Tetragonal Pb3NiN2O from first principles

This crystal was derived from Ba3NiN2O (P4/mmm; itself a constructed crystal) by replacing Ba by Pb.

We optimised the atoms and lattice with plane-wave r2SCAN in VASP, keeping the symmetry. We then ran LDA+U (GPAW; U = 6.2 eV on Ni 3d) on the result. For comparison we relaxed it with PBEsol (VASP) and the machine-learned potential SevenNet-l3i5.

Computing times, on virtual CPUs of a shared Intel Xeon server
Method | k-points | One run
r2SCAN (VASP) | 9×9×4 | not given
r2SCAN (GPAW) | 9×9×4 | 13 min on 8 CPUs
PBEsol (VASP) | 9×9×4 | not given
LDA+U (GPAW) | 9×9×4 | 5 min on 6 CPUs
TM (VASP) | 9×9×4 | not given
revTPSS (VASP) | 9×9×4 | not given
r2SCAN+SOC (VASP) | 9×9×4 | not given
SevenNet-l3i5 | n/a | 1 s on 1 CPU
PBEsol+DMFT (w2dynamics) | 10×10×4 | not given
One run is the wall time to compute the 7-atom cell from scratch, at fixed geometry with those k-points, plus any analysis of its bands, orbitals and charges, which differs between methods. DMFT's k-points and times are for primitive cells, which can have fewer atoms, and one run covers its bands and all the iterations of its loop.

A machine-learned potential finds that this structure, once disturbed, distorts and gains at least 33 meV per atom. r2SCAN tends to overstate a metal's moments. The density of states is a broadened average over interpolated bands, and can be 20% or more from the value at the Fermi level itself. The spins were started parallel, and another order may lie lower.

data_Pb3NiN2O
_symmetry_space_group_name_H-M 'P4/mmm'
_symmetry_Int_Tables_number 123
_cell_length_a 3.719
_cell_length_b 3.719
_cell_length_c 8.884
_cell_angle_alpha 90
_cell_angle_beta 90
_cell_angle_gamma 90
loop_
_atom_site_label
_atom_site_fract_x
_atom_site_fract_y
_atom_site_fract_z
N1 0 0 0.3016
O1 0.5 0.5 0
Ni1 0 0 0.5
Pb1 0 0 0
Pb2 0.5 0.5 0.289

Formation energy (eV/atom): r2SCAN gives 0.137, PBEsol gives 0.140
Spin moment per atom (μB): r2SCAN gives 0.20, PBEsol gives 0.08, LDA+U gives 0.26
Volume per atom (Å³): r2SCAN gives 17.56, PBEsol gives 16.94, SevenNet-l3i5 gives 18.03
Density of states at E_F (states/eV per atom): r2SCAN gives 0.43, PBEsol gives 0.56, LDA+U gives 0.24

It has no band gap in r2SCAN. The hybrid HSE06 in the program VASP has no result, as it failed a test of convergence. Dynamical mean-field theory (PBEsol+DMFT in w2dynamics; U = 8.9 eV and J = 0.93 eV on Ni d; a static U of 6 eV on N p and 8 eV on O p) describes the paramagnet at 600 K. Such results depend on U and J, and some true Mott insulators stay metals. The paramagnet is a Fermi liquid. It has a mass enhancement of 1.2 and no large unscreened d moment.

At 0 K, SevenNet-l3i5 finds it unstable, with imaginary vibration at the zone centre (down to 219i cm⁻¹). In r2SCAN it is unstable against its elements.